Relaxed structures: Im-3m V(110) on P-3m1 Mg3Sb2(0001)

17 cells of V(110) on 6 of Mg3Sb2(0001), with [2-21] along [11-20]; the film is strained by +2.4% and −1.1% in the plane and −1.0% along its normal. The learned potential PET-MAD placed the film on the substrate, for up to three pairs of terminations. DFT then relaxed up to 6 Å on each side of the interface, with the rest of the substrate held and the rest of the film rigid, and the same atoms of each slab alone.

The interface (Mg72Sb48V102), relaxed in r2SCAN+rVV10:
222
Lattice="-9.1181 0 0 2.2795 -11.8448 0 0 0 51.84" pbc="T T F"
Mg -4.561 -10.523 6.632
Mg -0.002 -10.523 6.632
Mg -6.841 -6.574 6.632
Mg -2.282 -6.574 6.632
Mg -4.561 -2.626 6.632
Mg -0.002 -2.626 6.632
Sb -6.84 -9.207 7.344
Sb -2.281 -9.207 7.344
Sb -4.561 -5.258 7.344
Sb -0.002 -5.258 7.344
Sb -6.84 -1.31 7.344
Sb -2.281 -1.31 7.344
Mg -6.831 -11.841 9.081
Mg -2.272 -11.841 9.081
Mg -4.551 -7.893 9.081
Mg 0.008 -7.893 9.081
Mg -6.831 -3.945 9.081
Mg -2.272 -3.945 9.081
Sb -4.558 -10.53 10.669
Sb 0.001 -10.53 10.669
Sb -6.838 -6.582 10.669
Sb -2.279 -6.582 10.669
Sb -4.558 -2.633 10.669
Sb 0.001 -2.633 10.669
Mg -6.839 -9.213 11.675
Mg -2.279 -9.213 11.675
Mg -4.559 -5.264 11.675
Mg 0 -5.264 11.675
Mg -6.839 -1.316 11.675
Mg -2.28 -1.316 11.675
Mg -4.559 -10.529 13.592
Mg 0 -10.529 13.592
Mg -6.839 -6.58 13.592
Mg -2.279 -6.58 13.592
Mg -4.559 -2.632 13.592
Mg 0 -2.632 13.592
Sb -6.839 -9.213 14.598
Sb -2.279 -9.213 14.598
Sb -4.559 -5.264 14.598
Sb 0 -5.264 14.598
Sb -6.839 -1.316 14.598
Sb -2.28 -1.316 14.598
Mg -4.559 -7.897 16.235
Mg 0 -7.897 16.235
Mg -6.839 -3.948 16.235
Mg -2.28 -3.948 16.235
Mg -4.559 0 16.235
Mg 0 0 16.235
Sb -4.559 -10.529 17.873
Sb 0 -10.529 17.873
Sb -6.839 -6.58 17.873
Sb -2.279 -6.58 17.873
Sb -4.559 -2.632 17.873
Sb 0 -2.632 17.873
Mg -6.839 -9.213 18.878
Mg -2.279 -9.213 18.878
Mg -4.559 -5.264 18.878
Mg 0 -5.264 18.878
Mg -6.839 -1.316 18.878
Mg -2.28 -1.316 18.878
Mg -4.559 -10.529 20.796
Mg 0 -10.529 20.796
Mg -6.839 -6.58 20.796
Mg -2.279 -6.58 20.796
Mg -4.559 -2.632 20.796
Mg 0 -2.632 20.796
Sb -6.839 -9.213 21.801
Sb -2.279 -9.213 21.801
Sb -4.559 -5.264 21.801
Sb 0 -5.264 21.801
Sb -6.839 -1.316 21.801
Sb -2.28 -1.316 21.801
Mg -4.559 -7.897 23.438
Mg 0 -7.897 23.438
Mg -6.839 -3.948 23.438
Mg -2.28 -3.948 23.438
Mg -4.559 0 23.438
Mg 0 0 23.438
Sb -4.559 -10.529 25.076
Sb 0 -10.529 25.076
Sb -6.839 -6.58 25.076
Sb -2.279 -6.58 25.076
Sb -4.559 -2.632 25.076
Sb 0 -2.632 25.076
Mg -6.839 -9.213 26.081
Mg -2.279 -9.213 26.081
Mg -4.559 -5.264 26.081
Mg 0 -5.264 26.081
Mg -6.839 -1.316 26.081
Mg -2.28 -1.316 26.081
Mg -4.559 -10.529 27.999
Mg 0 -10.529 27.999
Mg -6.839 -6.58 27.999
Mg -2.279 -6.58 27.999
Mg -4.559 -2.632 27.999
Mg 0 -2.632 27.999
Sb -2.291 -9.245 29.03
Sb 0.056 -5.261 29.015
Sb -4.55 -5.245 29.039
Sb -2.35 -1.323 29.032
Sb -6.788 -9.196 29.073
Sb -6.858 -1.304 29.076
Mg -0.014 -7.907 30.129
Mg -0.152 -0.01 30.203
Mg -2.072 -3.985 30.384
Mg -4.388 -7.804 30.726
Mg -6.851 -3.947 30.788
Mg -2.381 -11.838 30.964
Mg -7.132 -8.857 32.452
Mg -3.981 -4.555 32.5
Mg -1.055 -9.153 32.589
Sb -6.135 -6.245 32.572
Mg 0.208 -6.2 32.604
Sb -3.967 -9.981 32.705
Sb -2.513 -6.804 32.739
Mg -2.507 -2.16 32.676
Mg -7.817 -0.512 32.701
Sb 0.644 -11.374 32.768
Sb 0.16 -3.296 32.779
Sb -5.458 -2.241 32.761
V -6.111 -4.209 34.828
V -3.134 -8.37 34.888
V -7.245 -7.063 34.943
V -4.528 -6.207 34.896
V -2.054 -5.308 34.919
V 0.812 -9.649 35
V -5.643 -9.088 34.998
V -0.64 -7.598 34.995
V -7.56 -2.05 35.018
V -4.334 -11.211 35.101
V -1.755 -10.412 35.055
V 0.529 -4.814 35.069
V -3.66 -3.319 35.08
V -1.102 -2.642 35.112
V -2.574 -0.598 35.148
V -5.082 -1.211 35.188
V -0.005 -0.012 35.185
V -1.189 -8.973 37.014
V 1.378 -8.291 37.022
V -5.166 -7.616 36.958
V -2.635 -6.885 36.969
V -0.074 -6.225 37.004
V -6.63 -5.548 36.953
V -4.109 -4.842 36.981
V -1.568 -4.134 37.033
V -8.109 -3.451 37.028
V 0.277 -11.046 37.102
V -6.267 -10.373 37.079
V -3.738 -9.664 37.073
V -5.601 -2.772 37.066
V -3.079 -2.022 37.142
V -0.51 -1.328 37.125
V -2.269 -11.745 37.166
V -7.086 -0.664 37.154
V -1.733 -10.339 39.132
V 0.835 -9.655 39.12
V -5.725 -8.962 39.114
V -3.194 -8.264 39.111
V -0.652 -7.583 39.096
V -7.198 -6.9 39.089
V -4.642 -6.219 39.053
V -2.097 -5.522 39.094
V 0.465 -4.847 39.093
V -6.107 -4.171 39.101
V -3.589 -3.473 39.132
V -1.032 -2.753 39.127
V -7.586 -2.083 39.133
V -6.807 -11.777 39.161
V -4.273 -11.069 39.175
V -5.064 -1.356 39.171
V -2.525 -0.627 39.18
V -2.243 -11.79 41.186
V 0.305 -11.093 41.186
V -6.266 -10.396 41.186
V -3.718 -9.699 41.186
V -1.17 -9.003 41.186
V 1.377 -8.306 41.186
V -5.193 -7.609 41.186
V -2.645 -6.912 41.186
V -0.098 -6.216 41.186
V -6.668 -5.519 41.186
V -4.12 -4.822 41.186
V -1.573 -4.125 41.186
V -8.143 -3.429 41.186
V -5.595 -2.732 41.186
V -3.048 -2.035 41.186
V -0.5 -1.338 41.186
V -7.07 -0.642 41.186
V -6.801 -11.797 43.304
V -4.253 -11.1 43.304
V -1.705 -10.403 43.304
V 0.842 -9.706 43.304
V -5.728 -9.01 43.304
V -3.18 -8.313 43.304
V -0.632 -7.616 43.304
V -7.203 -6.919 43.304
V -4.655 -6.223 43.304
V -2.107 -5.526 43.304
V 0.44 -4.829 43.304
V -6.13 -4.132 43.304
V -3.583 -3.436 43.304
V -1.035 -2.739 43.304
V -7.605 -2.042 43.304
V -5.058 -1.345 43.304
V -2.51 -0.649 43.304
V -2.241 -11.799 45.248
V 0.307 -11.102 45.248
V -6.263 -10.406 45.248
V -3.716 -9.709 45.248
V -1.168 -9.012 45.248
V 1.38 -8.316 45.248
V -5.191 -7.619 45.248
V -2.643 -6.922 45.248
V -0.095 -6.225 45.248
V -6.666 -5.529 45.248
V -4.118 -4.832 45.248
V -1.57 -4.135 45.248
V -8.141 -3.438 45.248
V -5.593 -2.741 45.248
V -3.045 -2.045 45.248
V -0.498 -1.348 45.248
V -7.068 -0.651 45.248

The strained slab of Im-3m V(110) alone (V102), relaxed in r2SCAN+rVV10:
102
Lattice="-9.1181 0 0 2.2795 -11.8448 0 0 0 24" pbc="T T F"
V -6.799 -11.785 6.938
V -4.252 -11.088 6.938
V -1.704 -10.391 6.938
V 0.844 -9.695 6.938
V -5.727 -8.998 6.938
V -3.179 -8.301 6.938
V -0.631 -7.604 6.938
V -7.202 -6.908 6.938
V -4.654 -6.211 6.938
V -2.106 -5.514 6.938
V 0.442 -4.817 6.938
V -6.129 -4.121 6.938
V -3.581 -3.424 6.938
V -1.033 -2.727 6.938
V -7.604 -2.03 6.938
V -5.056 -1.334 6.938
V -2.508 -0.637 6.938
V -2.24 -11.784 8.897
V 0.308 -11.087 8.897
V -6.263 -10.39 8.897
V -3.715 -9.693 8.897
V -1.167 -8.997 8.897
V 1.381 -8.3 8.897
V -5.19 -7.603 8.897
V -2.642 -6.906 8.897
V -0.095 -6.21 8.897
V -6.665 -5.513 8.897
V -4.117 -4.816 8.897
V -1.569 -4.119 8.897
V -8.14 -3.423 8.897
V -5.592 -2.726 8.897
V -3.045 -2.029 8.897
V -0.497 -1.332 8.897
V -7.067 -0.636 8.897
V -6.799 -11.782 10.983
V -4.251 -11.085 10.983
V -1.704 -10.388 10.983
V 0.844 -9.692 10.983
V -5.726 -8.995 10.983
V -3.179 -8.298 10.983
V -0.631 -7.601 10.983
V -7.201 -6.905 10.983
V -4.654 -6.208 10.983
V -2.106 -5.511 10.983
V 0.442 -4.814 10.983
V -6.129 -4.118 10.983
V -3.581 -3.421 10.983
V -1.033 -2.724 10.983
V -7.604 -2.027 10.983
V -5.056 -1.331 10.983
V -2.508 -0.634 10.983
V -2.241 -11.783 13.03
V 0.307 -11.086 13.03
V -6.263 -10.39 13.03
V -3.716 -9.693 13.03
V -1.168 -8.996 13.03
V 1.38 -8.299 13.03
V -5.191 -7.603 13.03
V -2.643 -6.906 13.03
V -0.095 -6.209 13.03
V -6.666 -5.512 13.03
V -4.118 -4.816 13.03
V -1.57 -4.119 13.03
V -8.141 -3.422 13.03
V -5.593 -2.725 13.03
V -3.045 -2.029 13.03
V -0.498 -1.332 13.03
V -7.068 -0.635 13.03
V -6.798 -11.79 15.148
V -4.25 -11.093 15.148
V -1.703 -10.397 15.148
V 0.845 -9.7 15.148
V -5.725 -9.003 15.148
V -3.178 -8.306 15.148
V -0.63 -7.61 15.148
V -7.2 -6.913 15.148
V -4.653 -6.216 15.148
V -2.105 -5.519 15.148
V 0.443 -4.823 15.148
V -6.128 -4.126 15.148
V -3.58 -3.429 15.148
V -1.032 -2.732 15.148
V -7.603 -2.036 15.148
V -5.055 -1.339 15.148
V -2.507 -0.642 15.148
V -2.238 -11.793 17.092
V 0.309 -11.096 17.092
V -6.261 -10.399 17.092
V -3.713 -9.703 17.092
V -1.166 -9.006 17.092
V 1.382 -8.309 17.092
V -5.188 -7.612 17.092
V -2.641 -6.916 17.092
V -0.093 -6.219 17.092
V -6.663 -5.522 17.092
V -4.116 -4.825 17.092
V -1.568 -4.129 17.092
V -8.138 -3.432 17.092
V -5.591 -2.735 17.092
V -3.043 -2.038 17.092
V -0.495 -1.342 17.092
V -7.066 -0.645 17.092
